Relaxed crystal structures

Ni3Al15Ge4 (Im-3m), relaxed in r2SCAN:
{"group": "Im-3m", "cell": {"a": 11.369}, "sites": [["Ni", "12d", 0.25, 0, 0.5], ["Al", "12e", 0.1955, 0, 0], ["Al", "48k", 0.1232, 0.1232, 0.3818], ["Ge", "16f", 0.1645, 0.1645, 0.1645]]}

ScNi2Al (Fm-3m), relaxed in PBEsol:
{"group": "Fm-3m", "cell": {"a": 5.981}, "sites": [["Sc", "4a", 0, 0, 0], ["Ni", "8c", 0.25, 0.25, 0.25], ["Al", "4b", 0.5, 0.5, 0.5]]}

Sr3AlGe2 (Pnma), relaxed in r2SCAN:
{"group": "Pnma", "cell": {"a": 12.497, "b": 4.444, "c": 13.143}, "sites": [["Sr", "4c", 0.0734, 0.25, 0.1136], ["Sr", "4c", 0.1874, 0.25, 0.8035], ["Sr", "4c", 0.3746, 0.25, 0.0559], ["Al", "4c", 0.1401, 0.25, 0.3594], ["Ge", "4c", 0.303, 0.25, 0.4794], ["Ge", "4c", 0.4614, 0.25, 0.8193]]}

Sr3AlGe2 (C2/m), relaxed in r2SCAN:
{"group": "C2/m", "cell": {"a": 19.54, "b": 4.436, "c": 9.071, "beta": 104.51}, "sites": [["Sr", "4i", 0.0028, 0.5, 0.2495], ["Sr", "4i", 0.1932, 0.5, 0.0967], ["Sr", "4i", 0.1745, 0.5, 0.5845], ["Al", "4i", 0.0688, 0, 0.0323], ["Ge", "4i", 0.1398, 0, 0.3071], ["Ge", "4i", 0.1305, 0, 0.8197]]}

Ni4Al (P4/mmm), relaxed in r2SCAN:
{"group": "P4/mmm", "cell": {"a": 3.518, "c": 17.593}, "sites": [["Al", "2g", 0, 0, 0.1002], ["Al", "2g", 0, 0, 0.3009], ["Ni", "2h", 0.5, 0.5, 0.1006], ["Ni", "2h", 0.5, 0.5, 0.3017], ["Ni", "1b", 0, 0, 0.5], ["Ni", "1d", 0.5, 0.5, 0.5], ["Ni", "2f", 0, 0.5, 0], ["Ni", "4i", 0, 0.5, 0.201], ["Ni", "4i", 0, 0.5, 0.4028]]}
